Relaxed structures from a DFT study of rutile TiO2; (101) film clamped to the lattice of WO2

They can include metastable forms, forms that only their symmetry keeps from distorting, and reference structures, such as a clean host or a free molecule. Many lattices were held, and may come from another functional. Learned potentials proposed many of the starting structures, and made any amorphous part.

A crystal, started in the rutile structure (TiO2), loosely relaxed in PBEsol while clamped as a (101) film:
{"group": "Pc", "cell": {"a": 2.917, "b": 4.89, "c": 5.357, "beta": 119.9}, "sites": [["O", "2a", 0.285, 0.4416, 0.2904], ["O", "2a", 0.6709, 0.0708, 0.6871], ["Ti", "2a", 0.0363, 0.2618, 0.522]]}

A crystal, started in the rutile structure (16 O and 8 Ti atoms), relaxed in PBEsol while clamped as a (101) film:
24
Lattice="4.6721 4.8912 0.1305 4.6721 -4.8888 0.1305 -4.2364 -0.0035 -5.9287" pbc="T T T"
O -0.982 3.316 -5.83
O -0.613 0.908 -4.393
Ti 2.869 -2.458 -4.29
O 1.23 -0.904 -4.302
O 4.093 0.907 -4.282
Ti 2.453 2.457 -4.299
O 1.254 3.986 -4.311
O 1.621 -3.369 -2.88
Ti 0.052 -0.139 -2.921
O 1.634 1.571 -2.899
O 3.458 -1.564 -2.789
Ti 5.051 0.131 -2.776
O 3.483 3.348 -2.798
O 3.863 -4.022 -1.394
Ti 2.332 -2.273 -1.397
O 1.044 -0.911 -1.427
O 3.855 0.923 -1.382
Ti 2.556 2.269 -1.383
O 5.684 -0.884 -1.284
Ti 4.66 -4.685 0.126
O 6.083 -3.368 0.128
O 3.269 -1.518 0.086
Ti 4.683 -0.198 0.117
O 6.082 1.579 0.128

A crystal, started in the rutile structure (16 O and 8 Ti atoms), relaxed in r2SCAN+rVV10 while clamped as a (101) film:
24
Lattice="4.6537 4.8881 0.138 4.6537 -4.8864 0.138 -4.1865 -0.0026 -5.9575" pbc="T T T"
O -0.936 3.317 -5.849
O -0.591 0.905 -4.411
Ti 2.866 -2.446 -4.305
O 1.261 -0.905 -4.32
O 4.091 0.907 -4.296
Ti 2.485 2.445 -4.313
O 1.28 3.987 -4.323
O 1.625 -3.365 -2.888
Ti 0.073 -0.126 -2.931
O 1.638 1.569 -2.91
O 3.469 -1.561 -2.795
Ti 5.043 0.119 -2.779
O 3.492 3.345 -2.802
O 3.846 -4.02 -1.391
Ti 2.343 -2.277 -1.4
O 1.055 -0.908 -1.432
O 3.84 0.919 -1.383
Ti 2.543 2.274 -1.386
O 5.68 -0.883 -1.276
Ti 4.632 -4.699 0.135
O 6.053 -3.364 0.136
O 3.261 -1.521 0.092
Ti 4.676 -0.181 0.126
O 6.047 1.574 0.14

A crystal, started in the rutile structure (16 O and 8 Ti atoms), relaxed in LDA while clamped as a (101) film:
24
Lattice="4.6181 4.8606 0.1205 4.6181 -4.8585 0.1205 -4.1351 -0.0032 -5.8715" pbc="T T T"
O -0.896 -1.518 -5.78
O -0.91 3.308 -5.775
O -0.568 0.904 -4.367
Ti 2.853 -2.435 -4.259
O 1.272 -0.899 -4.259
O 4.067 0.902 -4.259
Ti 2.488 2.434 -4.268
O 1.281 3.96 -4.276
O 1.625 -3.345 -2.869
Ti 0.098 -0.121 -2.896
O 1.628 1.554 -2.885
O 3.458 -1.545 -2.763
Ti 4.999 0.112 -2.762
O 3.474 3.324 -2.778
O 3.817 -3.989 -1.399
Ti 2.331 -2.28 -1.391
O 1.05 -0.902 -1.406
O 3.819 0.914 -1.38
Ti 2.523 2.277 -1.377
O 5.645 -0.888 -1.278
Ti 4.599 -4.68 0.116
O 6.005 -3.342 0.114
Ti 4.634 -0.175 0.107
O 6.004 1.557 0.105
